Relaxed structures from a DFT study of Os on Ir's site at the 1/2⟨110⟩ 60° dislocation in Ir (Fm-3m)

They can include metastable forms and reference structures, such as a clean host or a free molecule. Learned potentials proposed many of the starting structures, and made any amorphous part.

The defect in the dipole's cell (Ir629Os), relaxed in PBEsol with the first 417 atoms held:
630
Lattice="41.2196 0 -0.6772 1.2199 26.5685 0.7014 0 0 8.1259" pbc="T T T"
Ir 34.02 0.874 -0.262
Ir 29.19 1.041 -0.292
Ir 24.336 1.26 -0.314
Ir 38.848 0.854 -0.192
Ir 35.643 3.057 -0.193
Ir 30.854 3.17 -0.224
Ir 26.027 3.374 -0.24
Ir 32.51 5.323 -0.163
Ir 27.737 5.492 -0.171
Ir 22.82 5.698 -0.175
Ir 40.429 3.069 -0.131
Ir 37.247 5.254 -0.142
Ir 24.94 7.872 -0.109
Ir 20.484 8.04 -0.073
Ir 26.536 10.019 -0.053
Ir 16.011 7.983 0.024
Ir 21.998 10.23 -0.01
Ir 23.564 12.403 0.025
Ir 17.475 10.246 0.074
Ir 19.005 12.484 0.07
Ir 15.953 14.682 0.139
Ir 20.551 14.695 0.09
Ir 22.118 16.889 0.12
Ir 12.946 10.178 0.213
Ir 14.444 12.432 0.158
Ir 11.351 14.57 0.23
Ir 23.715 19.074 0.159
Ir 25.382 21.24 0.206
Ir 11.497 7.925 0.259
Ir 9.859 12.287 0.304
Ir 27.056 23.379 0.269
Ir 28.732 25.497 0.338
Ir 23.893 25.694 0.313
Ir 8.376 9.992 0.387
Ir 5.27 12.09 0.448
Ir 6.76 14.384 0.36
Ir 2.274 7.549 0.544
Ir 6.922 7.704 0.468
Ir 3.773 9.811 0.503
Ir 2.463 0.949 0.604
Ir 3.997 3.19 0.607
Ir 0.762 5.301 0.563
Ir 5.506 5.436 0.586
Ir 7.292 1.122 0.678
Ir 8.803 3.365 0.669
Ir 10.305 5.602 0.677
Ir 12.145 1.304 0.775
Ir 17.028 1.386 0.948
Ir 13.699 3.519 0.879
Ir 21.9 1.357 1.022
Ir 18.641 3.585 1.041
Ir 36.431 0.846 1.119
Ir 31.609 0.943 1.074
Ir 26.766 1.15 1.052
Ir 33.252 3.097 1.143
Ir 28.447 3.265 1.122
Ir 23.597 3.489 1.104
Ir 15.245 5.711 1.092
Ir 38.034 3.048 1.187
Ir 34.88 5.274 1.2
Ir 39.614 5.263 1.228
Ir 30.131 5.398 1.186
Ir 25.317 5.599 1.183
Ir 20.22 5.746 1.175
Ir 27.206 7.746 1.238
Ir 18.258 8.008 1.315
Ir 22.705 7.995 1.259
Ir 24.265 10.141 1.319
Ir 2.131 25.277 1.271
Ir 19.733 10.259 1.379
Ir 21.284 12.469 1.398
Ir 22.851 14.649 1.43
Ir 5.482 23.209 1.39
Ir 6.988 25.452 1.382
Ir 13.752 7.978 1.495
Ir 15.216 10.219 1.49
Ir 16.726 12.467 1.462
Ir 13.652 14.636 1.533
Ir 18.251 14.704 1.465
Ir 24.428 16.827 1.468
Ir 15.171 16.891 1.512
Ir 19.802 16.921 1.481
Ir 12.038 19.034 1.535
Ir 16.707 19.131 1.51
Ir 21.382 19.122 1.511
Ir 8.789 21.141 1.481
Ir 13.537 21.285 1.504
Ir 18.272 21.353 1.531
Ir 10.291 23.387 1.456
Ir 15.081 23.522 1.514
Ir 11.82 25.629 1.454
Ir 12.154 12.372 1.579
Ir 9.054 14.484 1.645
Ir 10.546 16.768 1.584
Ir 7.398 18.868 1.626
Ir 23.007 21.306 1.554
Ir 24.653 23.467 1.613
Ir 19.867 23.557 1.579
Ir 16.652 25.742 1.564
Ir 21.483 25.749 1.647
Ir 9.222 7.81 1.74
Ir 10.664 10.097 1.656
Ir 7.565 12.187 1.735
Ir 5.95 16.577 1.71
Ir 26.309 25.604 1.682
Ir 6.079 9.893 1.807
Ir 0.049 0.886 1.904
Ir 1.602 3.119 1.934
Ir 3.131 5.362 1.928
Ir 4.603 7.618 1.871
Ir 4.875 1.031 1.997
Ir 6.399 3.274 1.99
Ir 7.892 5.521 1.958
Ir 9.719 1.218 2.072
Ir 11.224 3.461 2.081
Ir 14.583 1.353 2.225
Ir 19.468 1.397 2.347
Ir 16.165 3.555 2.34
Ir 12.782 5.647 2.277
Ir 34.02 0.874 2.447
Ir 29.19 1.041 2.416
Ir 24.336 1.26 2.395
Ir 21.138 3.581 2.435
Ir 38.848 0.854 2.517
Ir 35.643 3.057 2.515
Ir 30.854 3.17 2.485
Ir 26.027 3.374 2.469
Ir 32.51 5.323 2.546
Ir 27.737 5.492 2.538
Ir 17.706 5.741 2.507
Ir 22.82 5.698 2.534
Ir 40.429 3.069 2.577
Ir 37.247 5.254 2.567
Ir 24.94 7.872 2.6
Ir 20.484 8.04 2.636
Ir 16.011 7.983 2.732
Ir 26.536 10.019 2.656
Ir 21.998 10.23 2.698
Ir 23.564 12.403 2.733
Ir 4.559 25.355 2.693
Ir 17.475 10.246 2.783
Ir 19.005 12.484 2.778
Ir 15.953 14.682 2.848
Ir 20.551 14.695 2.799
Ir 17.486 16.921 2.847
Ir 22.118 16.889 2.828
Ir 6.395 21.055 2.807
Ir 11.166 21.22 2.848
Ir 7.888 23.301 2.78
Ir 12.688 23.464 2.837
Ir 9.407 25.544 2.772
Ir 12.946 10.178 2.922
Ir 14.444 12.432 2.867
Ir 11.351 14.57 2.938
Ir 12.857 16.839 2.896
Ir 9.711 18.96 2.923
Ir 14.371 19.093 2.871
Ir 19.045 19.142 2.863
Ir 23.715 19.074 2.867
Ir 25.382 21.24 2.915
Ir 15.905 21.333 2.87
Ir 20.639 21.343 2.898
Ir 17.475 23.554 2.904
Ir 14.233 25.7 2.857
Ir 11.497 7.925 2.968
Ir 9.859 12.287 3.013
Ir 8.244 16.68 2.993
Ir 27.056 23.379 2.977
Ir 22.258 23.529 2.953
Ir 28.732 25.497 3.046
Ir 23.893 25.694 3.022
Ir 19.07 25.762 2.969
Ir 8.376 9.992 3.096
Ir 6.76 14.384 3.069
Ir 6.922 7.704 3.177
Ir 3.773 9.811 3.212
Ir 5.27 12.09 3.156
Ir 2.463 0.949 3.312
Ir 3.997 3.19 3.316
Ir 0.762 5.301 3.272
Ir 5.506 5.436 3.295
Ir 2.274 7.549 3.253
Ir 7.292 1.122 3.386
Ir 8.803 3.365 3.377
Ir 10.305 5.602 3.386
Ir 12.145 1.304 3.484
Ir 13.699 3.519 3.587
Ir 17.028 1.386 3.657
Ir 21.9 1.357 3.731
Ir 18.641 3.585 3.749
Ir 36.431 0.846 3.828
Ir 31.609 0.943 3.783
Ir 26.766 1.15 3.761
Ir 28.447 3.265 3.831
Ir 23.597 3.489 3.813
Ir 15.245 5.711 3.801
Ir 38.034 3.048 3.895
Ir 33.252 3.097 3.852
Ir 34.88 5.274 3.908
Ir 39.614 5.263 3.937
Ir 30.131 5.398 3.894
Ir 25.317 5.599 3.892
Ir 20.22 5.746 3.883
Ir 27.206 7.746 3.947
Ir 18.258 8.008 4.023
Ir 22.705 7.995 3.968
Ir 24.265 10.141 4.028
Ir 2.131 25.277 3.98
Ir 19.733 10.259 4.088
Ir 21.284 12.469 4.106
Ir 22.851 14.649 4.139
Ir 5.482 23.209 4.098
Ir 6.988 25.452 4.091
Ir 13.752 7.978 4.203
Ir 15.216 10.219 4.199
Ir 16.726 12.467 4.17
Ir 13.652 14.636 4.241
Ir 18.251 14.704 4.174
Ir 24.428 16.827 4.177
Ir 15.171 16.891 4.221
Ir 19.802 16.921 4.19
Ir 12.038 19.034 4.244
Ir 16.707 19.132 4.218
Ir 21.382 19.122 4.219
Ir 8.789 21.141 4.19
Ir 13.537 21.285 4.213
Ir 18.272 21.353 4.239
Ir 10.291 23.387 4.164
Ir 15.081 23.522 4.222
Ir 11.82 25.629 4.163
Ir 12.154 12.372 4.288
Ir 10.546 16.768 4.292
Ir 7.398 18.868 4.335
Ir 23.007 21.306 4.263
Ir 24.653 23.467 4.322
Ir 19.867 23.557 4.287
Ir 16.652 25.742 4.273
Ir 9.222 7.81 4.449
Ir 10.664 10.097 4.365
Ir 7.565 12.187 4.444
Ir 9.054 14.484 4.353
Ir 5.95 16.577 4.419
Ir 26.309 25.604 4.39
Ir 21.483 25.749 4.355
Ir 6.079 9.893 4.516
Ir 0.049 0.886 4.613
Ir 1.602 3.119 4.642
Ir 3.131 5.362 4.637
Ir 4.603 7.618 4.579
Ir 4.875 1.031 4.705
Ir 6.399 3.274 4.699
Ir 7.892 5.521 4.667
Ir 9.719 1.218 4.78
Ir 11.224 3.461 4.79
Ir 14.583 1.353 4.933
Ir 16.165 3.555 5.048
Ir 12.782 5.647 4.985
Ir 29.19 1.041 5.125
Ir 24.336 1.26 5.103
Ir 19.468 1.397 5.056
Ir 21.138 3.581 5.144
Ir 34.02 0.874 5.156
Ir 38.848 0.854 5.226
Ir 35.643 3.057 5.224
Ir 30.854 3.17 5.194
Ir 26.027 3.374 5.178
Ir 27.737 5.492 5.246
Ir 17.706 5.741 5.216
Ir 22.82 5.698 5.243
Ir 40.429 3.069 5.286
Ir 32.51 5.323 5.254
Ir 37.247 5.254 5.275
Ir 24.94 7.872 5.308
Ir 20.484 8.04 5.344
Ir 16.011 7.983 5.441
Ir 26.536 10.019 5.365
Ir 21.998 10.23 5.407
Ir 23.564 12.403 5.442
Ir 4.559 25.355 5.402
Ir 17.475 10.246 5.492
Ir 19.005 12.484 5.487
Ir 20.551 14.695 5.508
Ir 22.118 16.889 5.537
Ir 6.395 21.055 5.516
Ir 7.888 23.301 5.489
Ir 12.688 23.464 5.546
Ir 9.407 25.544 5.481
Ir 12.946 10.178 5.63
Ir 14.444 12.432 5.576
Ir 11.351 14.57 5.647
Ir 15.953 14.682 5.556
Ir 12.857 16.839 5.605
Ir 17.486 16.921 5.556
Ir 9.711 18.96 5.631
Ir 14.371 19.093 5.58
Ir 19.045 19.142 5.572
Ir 23.715 19.074 5.576
Ir 11.166 21.22 5.557
Ir 25.382 21.24 5.623
Ir 15.905 21.333 5.579
Ir 20.639 21.343 5.607
Ir 17.475 23.554 5.613
Ir 14.233 25.7 5.565
Ir 11.497 7.925 5.676
Ir 9.859 12.287 5.722
Ir 8.244 16.68 5.702
Ir 27.056 23.379 5.686
Ir 22.258 23.529 5.662
Ir 23.893 25.694 5.73
Ir 19.07 25.762 5.678
Ir 8.376 9.992 5.804
Ir 6.76 14.384 5.778
Ir 28.732 25.497 5.755
Ir 6.922 7.704 5.885
Ir 3.773 9.811 5.921
Ir 5.27 12.09 5.865
Ir 2.463 0.949 6.021
Ir 3.997 3.19 6.024
Ir 0.762 5.301 5.981
Ir 5.506 5.436 6.003
Ir 2.274 7.549 5.961
Ir 7.292 1.122 6.095
Ir 8.803 3.365 6.086
Ir 10.305 5.602 6.094
Ir 12.145 1.304 6.192
Ir 13.699 3.519 6.296
Ir 17.028 1.386 6.366
Ir 21.9 1.357 6.439
Ir 36.431 0.846 6.537
Ir 31.609 0.943 6.492
Ir 26.766 1.15 6.47
Ir 28.447 3.265 6.539
Ir 23.597 3.489 6.521
Ir 18.641 3.585 6.458
Ir 15.245 5.711 6.509
Ir 38.034 3.048 6.604
Ir 33.252 3.097 6.561
Ir 34.88 5.274 6.617
Ir 39.614 5.263 6.645
Ir 30.131 5.398 6.603
Ir 25.317 5.599 6.6
Ir 20.22 5.746 6.592
Ir 27.206 7.746 6.655
Ir 18.258 8.008 6.732
Ir 22.705 7.995 6.677
Ir 24.265 10.141 6.737
Ir 2.131 25.277 6.689
Ir 19.733 10.259 6.796
Ir 21.284 12.469 6.815
Ir 22.851 14.649 6.848
Ir 5.482 23.209 6.807
Ir 6.988 25.452 6.799
Ir 13.752 7.978 6.912
Ir 15.216 10.219 6.908
Ir 16.726 12.467 6.879
Ir 18.251 14.704 6.882
Ir 24.428 16.827 6.886
Ir 15.171 16.891 6.929
Ir 19.802 16.921 6.899
Ir 16.707 19.132 6.927
Ir 21.382 19.122 6.928
Ir 8.789 21.141 6.899
Ir 13.537 21.285 6.922
Ir 18.272 21.353 6.948
Ir 10.291 23.387 6.873
Ir 15.081 23.522 6.931
Ir 11.82 25.629 6.871
Ir 12.154 12.372 6.997
Ir 13.652 14.636 6.95
Ir 10.546 16.768 7.001
Ir 7.398 18.868 7.043
Ir 12.038 19.034 6.952
Ir 23.007 21.306 6.971
Ir 24.653 23.467 7.03
Ir 19.867 23.557 6.996
Ir 16.652 25.742 6.982
Ir 10.664 10.097 7.074
Ir 9.054 14.484 7.062
Ir 5.95 16.577 7.128
Ir 26.309 25.604 7.099
Ir 21.483 25.749 7.064
Ir 9.222 7.81 7.158
Ir 6.079 9.893 7.224
Ir 7.565 12.187 7.153
Ir 0.049 0.886 7.322
Ir 3.131 5.362 7.346
Ir 4.603 7.618 7.288
Ir 4.875 1.031 7.414
Ir 1.602 3.119 7.351
Ir 6.399 3.274 7.407
Ir 7.892 5.521 7.376
Ir 9.719 1.218 7.489
Ir 11.224 3.461 7.498
Ir 14.583 1.353 7.642
Ir 12.782 5.647 7.694
Ir 19.468 1.397 7.765
Ir 16.165 3.555 7.757
Ir 21.138 3.581 7.852
Ir 17.706 5.741 7.925
Ir 4.559 25.355 8.11
Ir 6.395 21.055 8.225
Ir 7.888 23.301 8.198
Ir 9.407 25.544 8.19
Ir 12.857 16.839 8.313
Ir 17.486 16.921 8.265
Ir 9.711 18.96 8.34
Ir 14.371 19.093 8.289
Ir 19.045 19.142 8.28
Ir 11.166 21.22 8.266
Ir 15.905 21.333 8.287
Ir 20.639 21.343 8.316
Ir 12.688 23.464 8.254
Ir 17.475 23.554 8.321
Ir 14.233 25.7 8.274
Ir 8.244 16.68 8.411
Ir 22.258 23.529 8.371
Ir 19.07 25.762 8.387
Ir 34.148 7.5 -0.118
Ir 38.822 7.468 -0.115
Ir 29.503 7.642 -0.119
Ir 35.735 9.696 -0.085
Ir 40.366 9.702 -0.11
Ir 31.114 9.809 -0.073
Ir 37.292 11.905 -0.064
Ir 38.826 14.13 -0.053
Ir 40.341 16.377 -0.074
Ir 41.805 18.627 -0.056
Ir 32.69 11.978 -0.032
Ir 28.118 12.182 -0.007
Ir 34.268 14.169 0.005
Ir 29.709 14.35 0.037
Os 35.826 16.361 0.029
Ir 25.146 14.57 0.064
Ir 31.288 16.51 0.081
Ir 26.727 16.74 0.107
Ir 37.317 18.569 0.09
Ir 32.86 18.655 0.14
Ir 28.34 18.903 0.157
Ir 35.216 20.873 0.219
Ir 30.178 21.048 0.21
Ir 40.238 20.881 0.269
Ir 36.83 23.015 0.337
Ir 31.898 23.159 0.285
Ir 3.664 16.477 0.446
Ir 38.462 25.213 0.426
Ir 33.595 25.281 0.364
Ir 2.171 14.211 0.517
Ir 41.779 23.073 0.463
Ir 0.67 11.952 0.553
Ir 36.483 7.469 1.238
Ir 41.159 7.496 1.235
Ir 31.819 7.558 1.235
Ir 33.421 9.738 1.276
Ir 38.05 9.683 1.259
Ir 28.818 9.904 1.289
Ir 34.993 11.929 1.308
Ir 39.589 11.915 1.266
Ir 30.4 12.073 1.335
Ir 36.543 14.137 1.331
Ir 41.103 14.161 1.256
Ir 38.079 16.352 1.335
Ir 3.973 20.985 1.344
Ir 25.841 12.299 1.363
Ir 31.985 14.238 1.376
Ir 27.431 14.466 1.405
Ir 33.563 16.399 1.405
Ir 39.549 18.616 1.398
Ir 29.014 16.632 1.451
Ir 35.085 18.56 1.464
Ir 30.618 18.783 1.506
Ir 26.036 19 1.513
Ir 32.641 20.939 1.566
Ir 37.768 20.857 1.58
Ir 27.77 21.152 1.564
Ir 29.471 23.274 1.63
Ir 39.315 23.04 1.737
Ir 34.343 23.051 1.656
Ir 36.026 25.219 1.743
Ir 31.16 25.386 1.703
Ir 4.465 14.287 1.795
Ir 40.907 25.24 1.843
Ir 1.461 9.747 1.895
Ir 2.971 12.011 1.86
Ir 1.386 16.41 1.886
Ir 2.84 18.653 1.851
Ir 1.478 20.936 2.419
Ir 34.148 7.5 2.59
Ir 38.821 7.469 2.594
Ir 29.502 7.64 2.589
Ir 35.734 9.695 2.624
Ir 40.366 9.702 2.598
Ir 31.114 9.81 2.636
Ir 37.293 11.899 2.648
Ir 40.344 16.378 2.639
Ir 32.693 11.984 2.676
Ir 28.118 12.182 2.702
Ir 38.822 14.132 2.659
Ir 34.264 14.156 2.715
Ir 29.709 14.35 2.745
Ir 35.825 16.35 2.717
Ir 41.806 18.627 2.653
Ir 3.046 23.114 2.666
Ir 25.145 14.57 2.773
Ir 31.284 16.511 2.793
Ir 26.728 16.74 2.817
Ir 32.864 18.649 2.848
Ir 37.305 18.588 2.804
Ir 28.34 18.903 2.865
Ir 35.227 20.878 2.929
Ir 30.177 21.048 2.919
Ir 40.238 20.881 2.977
Ir 36.834 23.021 3.046
Ir 31.898 23.158 2.993
Ir 5.106 18.754 3.079
Ir 38.464 25.215 3.134
Ir 33.594 25.281 3.073
Ir 2.171 14.21 3.226
Ir 3.663 16.477 3.155
Ir 41.779 23.073 3.171
Ir 0.671 11.952 3.262
Ir 36.483 7.469 3.947
Ir 41.159 7.496 3.943
Ir 31.819 7.558 3.943
Ir 33.421 9.737 3.985
Ir 38.051 9.68 3.968
Ir 28.818 9.905 3.998
Ir 34.993 11.927 4.018
Ir 39.59 11.914 3.975
Ir 30.401 12.073 4.043
Ir 36.543 14.128 4.047
Ir 41.103 14.159 3.964
Ir 38.077 16.355 4.05
Ir 25.841 12.299 4.071
Ir 31.986 14.241 4.084
Ir 27.431 14.466 4.114
Ir 33.56 16.402 4.12
Ir 39.547 18.615 4.105
Ir 3.972 20.985 4.053
Ir 29.013 16.632 4.16
Ir 35.085 18.569 4.18
Ir 30.619 18.785 4.214
Ir 26.036 19.001 4.222
Ir 32.641 20.939 4.274
Ir 37.768 20.862 4.291
Ir 27.77 21.152 4.273
Ir 29.471 23.274 4.339
Ir 39.316 23.041 4.446
Ir 34.344 23.051 4.365
Ir 31.159 25.387 4.411
Ir 4.466 14.286 4.503
Ir 36.026 25.219 4.452
Ir 1.461 9.747 4.604
Ir 2.972 12.011 4.569
Ir 1.388 16.41 4.595
Ir 2.84 18.654 4.56
Ir 40.908 25.241 4.552
Ir 1.477 20.937 5.127
Ir 34.148 7.5 5.299
Ir 38.821 7.469 5.302
Ir 29.502 7.64 5.298
Ir 35.734 9.694 5.333
Ir 40.366 9.702 5.307
Ir 31.114 9.81 5.345
Ir 40.344 16.378 5.339
Ir 37.293 11.898 5.351
Ir 32.693 11.984 5.386
Ir 28.117 12.182 5.41
Ir 38.821 14.134 5.366
Ir 34.264 14.157 5.419
Ir 41.805 18.628 5.361
Ir 3.046 23.114 5.375
Ir 29.709 14.35 5.454
Ir 25.145 14.57 5.481
Ir 35.819 16.358 5.468
Ir 31.284 16.51 5.495
Ir 26.728 16.74 5.524
Ir 37.307 18.589 5.506
Ir 32.863 18.648 5.554
Ir 28.34 18.903 5.574
Ir 35.227 20.877 5.631
Ir 30.178 21.048 5.627
Ir 40.237 20.882 5.685
Ir 31.899 23.158 5.702
Ir 5.106 18.754 5.788
Ir 36.833 23.022 5.755
Ir 38.463 25.214 5.843
Ir 33.594 25.281 5.78
Ir 2.171 14.21 5.934
Ir 3.664 16.477 5.862
Ir 41.779 23.073 5.88
Ir 0.671 11.952 5.971
Ir 36.483 7.469 6.656
Ir 41.159 7.496 6.652
Ir 31.819 7.558 6.652
Ir 33.421 9.738 6.693
Ir 38.051 9.683 6.678
Ir 28.818 9.904 6.706
Ir 34.993 11.93 6.728
Ir 39.589 11.915 6.683
Ir 41.102 14.161 6.672
Ir 30.4 12.073 6.751
Ir 25.841 12.299 6.78
Ir 36.541 14.141 6.763
Ir 31.986 14.239 6.794
Ir 27.431 14.466 6.823
Ir 33.561 16.402 6.837
Ir 38.075 16.358 6.765
Ir 39.55 18.619 6.813
Ir 3.973 20.985 6.762
Ir 29.014 16.632 6.869
Ir 35.082 18.564 6.896
Ir 30.618 18.783 6.922
Ir 26.036 19 6.931
Ir 32.641 20.939 6.982
Ir 37.764 20.857 7.001
Ir 27.77 21.152 6.981
Ir 29.471 23.274 7.048
Ir 34.343 23.051 7.074
Ir 31.16 25.386 7.12
Ir 4.465 14.287 7.212
Ir 39.314 23.039 7.155
Ir 36.027 25.219 7.161
Ir 1.461 9.747 7.313
Ir 2.971 12.011 7.278
Ir 1.386 16.41 7.304
Ir 2.839 18.653 7.269
Ir 40.907 25.24 7.261
Ir 1.477 20.936 7.836
Ir 3.046 23.114 8.083
Ir 5.105 18.755 8.497
